Cu2GePAs (P4mm)

This crystal was built from Cu2PbPAs (P4mm; itself a randomly generated crystal) by replacing Pb by Ge.

Method
Structure relaxed by PBE in the program GPAW. Relaxed separately: the machine-learned potential PET-OMat-S.

Computing times, on virtual CPUs of a shared server
Method | k-points | One run
PBE (GPAW) | 10×10×5 | 54 s on 2 CPUs
SCAN (VASP) | 10×10×5 | not given
PET-OMat-S | n/a | under 1 s on 1 CPU
One run is the wall time to compute the 5-atom cell from scratch, at fixed geometry with those k-points, plus any analysis of its bands, orbitals and charges, which differs between methods.

A machine-learned potential finds that this structure, once disturbed, distorts and gains at least 81 meV per atom. The density of states is a broadened average over interpolated bands, and can be 20% or more from the value at the Fermi level itself. In a related crystal, the density of states at E_F still moved on a denser k-mesh. The formation energy's elemental references include orthorhombic P.

Structure
data_Cu2GePAs
_symmetry_space_group_name_H-M 'P4mm'
_symmetry_Int_Tables_number 99
_cell_length_a 3.643
_cell_length_b 3.643
_cell_length_c 6.811
_cell_angle_alpha 90
_cell_angle_beta 90
_cell_angle_gamma 90
loop_
_atom_site_label
_atom_site_fract_x
_atom_site_fract_y
_atom_site_fract_z
P1 0 0 0.8364
Cu1 0 0.5 0.5838
As1 0.5 0.5 0.3453
Ge1 0.5 0.5 0.9509

Stability
At 0 K, PET-OMat-S finds almost no stiffness against one strain. In PBE it is unstable against its elements.

Properties
Formation energy (eV/atom): PBE gives 0.144, PET-OMat-S gives 0.159
Volume per atom (Å³): PBE gives 18.07, PET-OMat-S gives 17.99
Density of states at E_F (states/eV per atom): PBE gives 0.36

It has no band gap in PBE.